Relaxed structures from a DFT study of AlH(acac) adsorbed on Al/Ir-terminated IrAl(110)

They can include metastable forms and reference structures, such as a clean host or a free molecule. Learned potentials proposed many of the starting structures, and made any amorphous part.

A slab (Al33C5H8Ir32O2), relaxed in rev-vdW-DF2 with the first 32 atoms held:
80
Lattice="10.4141 0 0 -3.4714 9.8185 0 0 0 25" pbc="T T F"
Ir 0.868 1.227 6
Al 3.471 1.227 6
Ir 6.075 1.227 6
Al 8.678 1.227 6
Al 0 3.682 6
Ir 2.603 3.682 6
Al 5.207 3.682 6
Ir 7.81 3.682 6
Ir -0.868 6.136 6
Al 1.736 6.136 6
Ir 4.339 6.136 6
Al 6.943 6.136 6
Al -1.736 8.591 6
Ir 0.868 8.591 6
Al 3.471 8.591 6
Ir 6.075 8.591 6
Al 0 0 8.126
Ir 2.603 0 8.126
Al 5.207 0 8.126
Ir 7.81 0 8.126
Ir -0.868 2.455 8.126
Al 1.736 2.455 8.126
Ir 4.339 2.455 8.126
Al 6.943 2.455 8.126
Al -1.736 4.909 8.126
Ir 0.868 4.909 8.126
Al 3.471 4.909 8.126
Ir 6.075 4.909 8.126
Ir -2.603 7.364 8.126
Al 0 7.364 8.126
Ir 2.603 7.364 8.126
Al 5.207 7.364 8.126
Ir 0.886 1.214 10.219
Ir 6.043 1.248 10.204
Al 8.665 1.214 10.236
Ir 7.804 3.687 10.184
Ir -0.853 6.138 10.194
Ir 4.339 6.128 10.201
Al 6.956 6.148 10.246
Ir 0.839 8.601 10.214
Ir 6.086 8.586 10.19
Al 3.477 1.224 10.322
Al -0.006 3.694 10.27
Ir 2.631 3.673 10.253
Al 5.207 3.691 10.295
Al 1.743 6.142 10.267
Al -1.724 8.589 10.318
Al 3.472 8.585 10.27
Ir 9.472 2.429 12.229
Al 1.636 2.465 12.346
Ir 0.848 4.932 12.329
Ir 6.114 4.96 12.254
Ir 2.627 7.325 12.276
Ir 7.797 7.33 12.29
Ir 4.376 9.812 12.264
Ir 2.696 0.05 12.439
Al 1.825 9.736 12.441
Ir 4.508 2.381 12.463
Al 6.99 2.453 12.487
Al -1.702 4.91 12.534
Al -0.015 7.364 12.54
Al 5.2 7.372 12.544
Al 6.956 9.76 12.456
Al 3.487 4.904 12.698
O 1.515 2.21 14.186
C 2.486 1.136 14.359
C 3.84 1.752 14.496
O 3.305 4.218 14.515
C 4.221 3.134 14.55
Al 1.439 4.041 14.602
H 4.571 1.079 14.959
H 5.892 4.437 14.998
H 6.183 2.714 15.383
C 5.428 3.514 15.375
H -2.382 9.655 15.379
C 2.082 0.278 15.543
H -0.673 9.276 15.69
H 0.875 4.338 16.056
H 5.09 3.695 16.411
H 2.047 0.894 16.461

A slab (Al33C5H8Ir32O2), relaxed in rev-vdW-DF2 with the first 32 atoms held:
80
Lattice="10.4141 0 0 -3.4714 9.8185 0 0 0 25" pbc="T T F"
Ir 0.868 1.227 6
Al 3.471 1.227 6
Ir 6.075 1.227 6
Al 8.678 1.227 6
Al 0 3.682 6
Ir 2.603 3.682 6
Al 5.207 3.682 6
Ir 7.81 3.682 6
Ir -0.868 6.136 6
Al 1.736 6.136 6
Ir 4.339 6.136 6
Al 6.943 6.136 6
Al -1.736 8.591 6
Ir 0.868 8.591 6
Al 3.471 8.591 6
Ir 6.075 8.591 6
Al 0 0 8.126
Ir 2.603 0 8.126
Al 5.207 0 8.126
Ir 7.81 0 8.126
Ir -0.868 2.455 8.126
Al 1.736 2.455 8.126
Ir 4.339 2.455 8.126
Al 6.943 2.455 8.126
Al -1.736 4.909 8.126
Ir 0.868 4.909 8.126
Al 3.471 4.909 8.126
Ir 6.075 4.909 8.126
Ir -2.603 7.364 8.126
Al 0 7.364 8.126
Ir 2.603 7.364 8.126
Al 5.207 7.364 8.126
Ir 0.869 1.228 10.198
Ir 6.058 1.233 10.203
Ir 2.614 3.668 10.203
Ir 7.769 3.715 10.232
Ir -0.873 6.14 10.198
Ir 4.384 6.108 10.232
Ir 0.868 8.592 10.198
Ir 6.08 8.587 10.197
Al 3.459 1.21 10.266
Al 8.681 1.228 10.278
Al -0.002 3.684 10.262
Al 5.2 3.672 10.297
Al 1.736 6.14 10.278
Al 6.957 6.156 10.295
Al -1.731 8.598 10.269
Al 3.474 8.59 10.262
Ir 2.605 0.002 12.286
Ir -0.843 2.474 12.275
Ir 4.343 2.46 12.349
Ir 0.843 4.9 12.277
Ir -2.575 7.405 12.288
Ir 2.613 7.393 12.275
Ir 4.339 9.792 12.277
Al 7.001 2.391 12.416
Al 3.392 4.943 12.416
Al -0.006 0.025 12.525
Al 5.209 0.015 12.545
Al 1.75 2.462 12.546
Al -1.718 4.922 12.505
Ir 6.09 4.931 12.495
Al 0.026 7.366 12.525
Al 5.213 7.385 12.505
H 6.285 5.205 14.108
Al 5.12 3.558 14.362
O 6.132 2.669 15.596
O 3.947 4.215 15.598
H 6.565 0.237 16.583
H 1.512 3.816 16.592
C 5.628 2.135 16.663
C 3.614 3.562 16.666
C 4.383 2.512 17.191
C 6.465 1.073 17.296
C 2.335 3.999 17.303
H 7.481 1.46 17.465
H 2.364 5.086 17.47
H 4.026 2.007 18.086
H 6.04 0.706 18.237
H 2.133 3.476 18.244

A slab (Al33C5H8Ir32O2), relaxed in rev-vdW-DF2 with the first 32 atoms held:
80
Lattice="10.4141 0 0 -3.4714 9.8185 0 0 0 25" pbc="T T F"
Ir 0.868 1.227 6
Al 3.471 1.227 6
Ir 6.075 1.227 6
Al 8.678 1.227 6
Al 0 3.682 6
Ir 2.603 3.682 6
Al 5.207 3.682 6
Ir 7.81 3.682 6
Ir -0.868 6.136 6
Al 1.736 6.136 6
Ir 4.339 6.136 6
Al 6.943 6.136 6
Al -1.736 8.591 6
Ir 0.868 8.591 6
Al 3.471 8.591 6
Ir 6.075 8.591 6
Al 0 0 8.126
Ir 2.603 0 8.126
Al 5.207 0 8.126
Ir 7.81 0 8.126
Ir -0.868 2.455 8.126
Al 1.736 2.455 8.126
Ir 4.339 2.455 8.126
Al 6.943 2.455 8.126
Al -1.736 4.909 8.126
Ir 0.868 4.909 8.126
Al 3.471 4.909 8.126
Ir 6.075 4.909 8.126
Ir -2.603 7.364 8.126
Al 0 7.364 8.126
Ir 2.603 7.364 8.126
Al 5.207 7.364 8.126
Ir 0.878 1.216 10.226
Al 8.661 1.219 10.238
Ir 6.043 1.251 10.203
Ir 2.62 3.669 10.219
Ir 7.802 3.692 10.189
Ir -0.847 6.131 10.208
Ir 4.338 6.138 10.196
Ir 0.838 8.597 10.21
Ir 6.081 8.588 10.191
Al 3.468 1.212 10.316
Al -0.005 3.694 10.291
Al 5.215 3.698 10.294
Al 1.738 6.143 10.268
Al 6.956 6.146 10.256
Al -1.73 8.585 10.317
Al 3.469 8.595 10.276
Ir 9.448 2.435 12.241
Ir 7.832 0.021 12.269
Ir 6.102 4.965 12.276
Ir 2.611 7.348 12.276
Ir 7.794 7.332 12.293
Ir 2.687 0.041 12.44
Ir 4.371 2.412 12.392
Al 1.651 2.469 12.376
Ir 0.879 4.925 12.361
Al 1.805 9.768 12.437
Al 6.92 2.472 12.505
Al -1.707 4.911 12.541
Al 3.487 4.899 12.46
Al 5.196 7.394 12.545
Al 6.95 9.764 12.461
Al -0.019 7.365 12.554
O 1.469 2.144 14.198
C 2.508 1.124 14.361
C 3.837 1.836 14.501
Al 1.307 3.955 14.681
H 4.627 1.158 14.846
C 3.999 3.144 15.086
O 3.059 4.023 15.256
H 5.636 4.517 15.346
H -2.281 9.57 15.403
H 6.108 2.792 15.479
C 2.16 0.248 15.55
C 5.318 3.523 15.693
H -0.549 9.288 15.694
H 0.389 4.249 15.945
H 2.106 0.866 16.466
H 5.169 3.586 16.785

A slab (Al33C5H8Ir32O2), relaxed in rev-vdW-DF2 with the first 32 atoms held:
80
Lattice="10.4141 0 0 -3.4714 9.8185 0 0 0 25" pbc="T T F"
Ir 0.868 1.227 6
Al 3.471 1.227 6
Ir 6.075 1.227 6
Al 8.678 1.227 6
Al 0 3.682 6
Ir 2.603 3.682 6
Al 5.207 3.682 6
Ir 7.81 3.682 6
Ir -0.868 6.136 6
Al 1.736 6.136 6
Ir 4.339 6.136 6
Al 6.943 6.136 6
Al -1.736 8.591 6
Ir 0.868 8.591 6
Al 3.471 8.591 6
Ir 6.075 8.591 6
Al 0 0 8.126
Ir 2.603 0 8.126
Al 5.207 0 8.126
Ir 7.81 0 8.126
Ir -0.868 2.455 8.126
Al 1.736 2.455 8.126
Ir 4.339 2.455 8.126
Al 6.943 2.455 8.126
Al -1.736 4.909 8.126
Ir 0.868 4.909 8.126
Al 3.471 4.909 8.126
Ir 6.075 4.909 8.126
Ir -2.603 7.364 8.126
Al 0 7.364 8.126
Ir 2.603 7.364 8.126
Al 5.207 7.364 8.126
Ir 0.866 1.227 10.198
Ir 6.091 1.222 10.203
Ir 2.598 3.686 10.197
Ir 7.81 3.681 10.199
Ir -0.863 6.133 10.198
Ir 4.294 6.166 10.233
Ir 0.909 8.559 10.231
Ir 6.064 8.605 10.204
Al 3.468 1.227 10.278
Al 8.69 1.244 10.266
Al -0.005 3.675 10.269
Al 5.204 3.684 10.262
Al 1.722 6.117 10.295
Al 6.941 6.134 10.279
Al -1.734 8.589 10.261
Al 3.479 8.601 10.298
Ir 4.34 2.482 12.277
Ir 9.546 2.453 12.287
Ir 0.839 4.868 12.288
Ir 6.065 4.88 12.277
Ir -2.579 7.373 12.277
Ir -0.894 9.798 12.274
Al 5.145 0.065 12.411
Al 5.284 7.332 12.424
Ir 4.334 9.812 12.35
Al 1.743 2.429 12.524
Al 6.941 2.439 12.544
Al 3.465 4.887 12.506
Al 8.652 4.907 12.525
Ir 2.592 7.337 12.493
Al -0.016 7.351 12.503
Al 6.928 9.811 12.547
H 2.377 7.077 14.106
Al 3.518 8.742 14.361
O 2.341 9.627 15.447
O 4.609 8.237 15.732
H 5.157 2.27 16.213
C 6.176 0.441 16.517
C 4.786 8.961 16.793
C 5.225 1.489 16.991
H 6.896 8.837 16.96
H 4.217 1.057 17.079
C 7.383 0.168 17.182
C 6.011 8.634 17.585
H 6.025 7.557 17.806
H 5.531 1.94 17.941
H 7.621 0.74 18.076
H 6.077 9.211 18.514

A slab (Al33C5H8Ir32O2), relaxed in rev-vdW-DF2 with the first 32 atoms held:
80
Lattice="10.4141 0 0 -3.4714 9.8185 0 0 0 25" pbc="T T F"
Ir 0.868 1.227 6
Al 3.471 1.227 6
Ir 6.075 1.227 6
Al 8.678 1.227 6
Al 0 3.682 6
Ir 2.603 3.682 6
Al 5.207 3.682 6
Ir 7.81 3.682 6
Ir -0.868 6.136 6
Al 1.736 6.136 6
Ir 4.339 6.136 6
Al 6.943 6.136 6
Al -1.736 8.591 6
Ir 0.868 8.591 6
Al 3.471 8.591 6
Ir 6.075 8.591 6
Al 0 0 8.126
Ir 2.603 0 8.126
Al 5.207 0 8.126
Ir 7.81 0 8.126
Ir -0.868 2.455 8.126
Al 1.736 2.455 8.126
Ir 4.339 2.455 8.126
Al 6.943 2.455 8.126
Al -1.736 4.909 8.126
Ir 0.868 4.909 8.126
Al 3.471 4.909 8.126
Ir 6.075 4.909 8.126
Ir -2.603 7.364 8.126
Al 0 7.364 8.126
Ir 2.603 7.364 8.126
Al 5.207 7.364 8.126
Ir 0.874 1.224 10.197
Ir 6.03 1.255 10.231
Ir 2.646 3.649 10.233
Ir 7.8 3.695 10.203
Ir -0.869 6.136 10.199
Ir 4.356 6.131 10.204
Ir 0.863 8.595 10.198
Ir 6.075 8.59 10.198
Al 3.457 1.208 10.295
Al 8.679 1.224 10.278
Al 0.003 3.68 10.263
Al 5.214 3.692 10.298
Al 1.733 6.135 10.279
Al 6.955 6.154 10.266
Al -1.74 8.584 10.269
Al 3.469 8.592 10.262
Ir -0.842 2.465 12.277
Ir 0.844 4.891 12.277
Ir 6.071 4.903 12.349
Ir 2.604 7.39 12.277
Ir 7.809 7.363 12.286
Ir -0.897 9.777 12.288
Ir 4.329 9.788 12.274
Al 7.025 2.418 12.412
Al 3.416 4.971 12.423
Al 1.717 2.442 12.506
Ir 4.319 2.436 12.494
Al 8.664 4.903 12.544
Al 0.006 7.338 12.525
Al 5.205 7.348 12.546
Al 1.729 9.799 12.504
Al 6.916 9.817 12.524
H 4.147 2.147 14.109
Al 5.331 3.779 14.361
O 6.562 2.983 15.458
O 4.488 4.652 15.722
H 9.109 3.225 16.187
C 7.046 3.57 16.505
C 5.122 5.095 16.763
H 4.286 7.039 16.889
C 8.361 3.045 16.978
H 8.298 1.953 17.098
C 6.39 4.633 17.147
C 4.407 6.155 17.537
H 3.393 5.807 17.781
H 8.691 3.511 17.913
H 6.858 5.077 18.023
H 4.938 6.439 18.451

A slab (Al33C5H8Ir32O2), relaxed in rev-vdW-DF2 with the first 32 atoms held:
80
Lattice="10.4141 0 0 -3.4714 9.8185 0 0 0 25" pbc="T T F"
Ir 0.868 1.227 6
Al 3.471 1.227 6
Ir 6.075 1.227 6
Al 8.678 1.227 6
Al 0 3.682 6
Ir 2.603 3.682 6
Al 5.207 3.682 6
Ir 7.81 3.682 6
Ir -0.868 6.136 6
Al 1.736 6.136 6
Ir 4.339 6.136 6
Al 6.943 6.136 6
Al -1.736 8.591 6
Ir 0.868 8.591 6
Al 3.471 8.591 6
Ir 6.075 8.591 6
Al 0 0 8.126
Ir 2.603 0 8.126
Al 5.207 0 8.126
Ir 7.81 0 8.126
Ir -0.868 2.455 8.126
Al 1.736 2.455 8.126
Ir 4.339 2.455 8.126
Al 6.943 2.455 8.126
Al -1.736 4.909 8.126
Ir 0.868 4.909 8.126
Al 3.471 4.909 8.126
Ir 6.075 4.909 8.126
Ir -2.603 7.364 8.126
Al 0 7.364 8.126
Ir 2.603 7.364 8.126
Al 5.207 7.364 8.126
Ir 0.91 1.197 10.227
Ir 6.061 1.244 10.207
Ir 2.623 3.675 10.209
Ir 7.809 3.681 10.199
Ir -0.872 6.139 10.196
Ir 4.339 6.135 10.199
Ir 0.829 8.617 10.224
Ir 6.079 8.588 10.197
Al 3.481 1.24 10.299
Al 8.681 1.226 10.262
Al -0.002 3.679 10.28
Al 5.218 3.699 10.275
Al 1.734 6.136 10.263
Al 6.937 6.129 10.268
Al -1.751 8.57 10.288
Al 3.471 8.588 10.279
Ir 7.834 0.012 12.274
Ir 9.519 2.436 12.277
Ir 0.868 4.933 12.277
Ir 6.077 4.915 12.289
Ir 2.59 7.334 12.278
Ir 7.78 7.323 12.283
Ir 4.33 2.447 12.372
Al 1.676 2.508 12.431
Al 1.81 9.781 12.416
Al 8.685 4.885 12.526
Al -0.008 7.346 12.488
Al 5.179 7.365 12.525
Ir -0.897 9.795 12.46
Al 6.925 9.808 12.504
Al 6.924 2.449 12.552
Al 3.469 4.894 12.551
H -1.013 9.422 14.049
Al 3.61 1.357 14.379
O 4.682 0.335 15.46
O 2.438 1.783 15.713
H 1.682 7.583 15.975
C 0.729 9.42 16.413
C 2.144 0.95 16.663
H 0.033 1.126 16.658
C 1.589 8.275 16.832
H 2.606 8.637 17.043
C -0.524 9.668 16.998
C 0.862 1.23 17.378
H 0.853 2.276 17.716
H 1.187 7.738 17.698
H -0.862 9.005 17.793
H 0.698 0.558 18.227

A slab (Al33C5H8Ir32O2), relaxed in rev-vdW-DF2 with the first 32 atoms held:
80
Lattice="10.4141 0 0 -3.4714 9.8185 0 0 0 25" pbc="T T F"
Ir 0.868 1.227 6
Al 3.471 1.227 6
Ir 6.075 1.227 6
Al 8.678 1.227 6
Al 0 3.682 6
Ir 2.603 3.682 6
Al 5.207 3.682 6
Ir 7.81 3.682 6
Ir -0.868 6.136 6
Al 1.736 6.136 6
Ir 4.339 6.136 6
Al 6.943 6.136 6
Al -1.736 8.591 6
Ir 0.868 8.591 6
Al 3.471 8.591 6
Ir 6.075 8.591 6
Al 0 0 8.126
Ir 2.603 0 8.126
Al 5.207 0 8.126
Ir 7.81 0 8.126
Ir -0.868 2.455 8.126
Al 1.736 2.455 8.126
Ir 4.339 2.455 8.126
Al 6.943 2.455 8.126
Al -1.736 4.909 8.126
Ir 0.868 4.909 8.126
Al 3.471 4.909 8.126
Ir 6.075 4.909 8.126
Ir -2.603 7.364 8.126
Al 0 7.364 8.126
Ir 2.603 7.364 8.126
Al 5.207 7.364 8.126
Ir 0.867 1.227 10.199
Ir 6.095 1.22 10.208
Ir 2.599 3.685 10.197
Ir 7.811 3.68 10.199
Ir -0.863 6.133 10.197
Ir 4.298 6.165 10.226
Ir 0.908 8.561 10.226
Ir 6.062 8.608 10.208
Al 3.469 1.225 10.279
Al 8.691 1.244 10.274
Al -0.005 3.674 10.268
Al 5.205 3.683 10.263
Al 1.721 6.115 10.289
Al 6.941 6.133 10.279
Al -1.733 8.59 10.262
Al 3.481 8.604 10.299
Ir -0.864 2.459 12.289
Ir 4.341 2.479 12.276
Ir 0.839 4.868 12.284
Ir 6.064 4.879 12.278
Ir -2.58 7.374 12.276
Ir -0.893 9.798 12.278
Al 5.148 0.055 12.423
Al 5.279 7.327 12.422
Ir 4.333 9.81 12.371
Al 1.745 2.43 12.526
Al 3.466 4.89 12.497
Al 8.652 4.909 12.525
Ir 2.583 7.336 12.463
Al -0.016 7.352 12.498
Al 6.942 2.437 12.551
Al 6.927 9.812 12.551
H 2.377 7.033 14.058
Al 3.582 8.746 14.38
O 4.523 7.764 15.604
O 2.333 9.313 15.59
H 4.894 5.261 16.422
H -0.161 8.822 16.37
C 3.951 7.15 16.591
C 1.932 8.574 16.575
C 2.672 7.486 17.064
C 4.744 6.037 17.192
C 0.607 8.952 17.152
H 4.082 0.203 17.407
H 5.745 6.404 17.461
H 2.259 6.909 17.889
H 0.341 8.354 18.03
H 4.255 5.597 18.068

A slab (Al33C5H8Ir32O2), relaxed in rev-vdW-DF2 with the first 32 atoms held:
80
Lattice="10.4141 0 0 -3.4714 9.8185 0 0 0 25" pbc="T T F"
Ir 0.868 1.227 6
Al 3.471 1.227 6
Ir 6.075 1.227 6
Al 8.678 1.227 6
Al 0 3.682 6
Ir 2.603 3.682 6
Al 5.207 3.682 6
Ir 7.81 3.682 6
Ir -0.868 6.136 6
Al 1.736 6.136 6
Ir 4.339 6.136 6
Al 6.943 6.136 6
Al -1.736 8.591 6
Ir 0.868 8.591 6
Al 3.471 8.591 6
Ir 6.075 8.591 6
Al 0 0 8.126
Ir 2.603 0 8.126
Al 5.207 0 8.126
Ir 7.81 0 8.126
Ir -0.868 2.455 8.126
Al 1.736 2.455 8.126
Ir 4.339 2.455 8.126
Al 6.943 2.455 8.126
Al -1.736 4.909 8.126
Ir 0.868 4.909 8.126
Al 3.471 4.909 8.126
Ir 6.075 4.909 8.126
Ir -2.603 7.364 8.126
Al 0 7.364 8.126
Ir 2.603 7.364 8.126
Al 5.207 7.364 8.126
Ir 6.079 1.224 10.196
Ir 0.825 1.257 10.227
Ir 2.59 3.698 10.209
Ir 7.848 3.654 10.223
Ir -0.847 6.129 10.207
Ir 4.338 6.136 10.199
Ir 0.868 8.589 10.199
Ir 6.07 8.594 10.197
Al 3.469 1.225 10.28
Al 8.663 1.206 10.288
Al 0.009 3.695 10.299
Al 5.208 3.68 10.263
Al 6.94 6.135 10.279
Al 1.748 6.153 10.275
Al -1.738 8.594 10.262
Al 3.466 8.583 10.268
Ir 4.361 2.463 12.277
Ir 6.051 4.886 12.278
Ir -2.6 7.39 12.274
Ir 2.608 7.368 12.289
Ir -0.877 9.787 12.277
Ir 4.311 9.776 12.283
Al 1.806 2.417 12.431
Ir 0.863 4.898 12.373
Al 8.618 4.967 12.416
Al 6.928 2.441 12.488
Ir 9.534 2.419 12.46
Al 5.218 7.338 12.525
Al 1.711 9.817 12.526
Al 6.939 9.799 12.504
Al 3.458 4.902 12.551
Al 0.001 7.344 12.552
H 9.219 2.186 14.048
Al 0.075 3.855 14.38
O -1.244 4.524 15.463
O 0.868 2.89 15.711
H 6.591 4.115 15.984
C 8.64 3.824 16.416
H 1.05 0.401 16.647
C 0.181 2.333 16.66
C 7.277 4.255 16.84
C 9.291 2.724 16.998
H 7.282 5.333 17.054
C 0.872 1.214 17.37
H 1.862 1.552 17.709
H 6.905 3.695 17.705
H 8.78 2.184 17.793
H 0.293 0.832 18.217
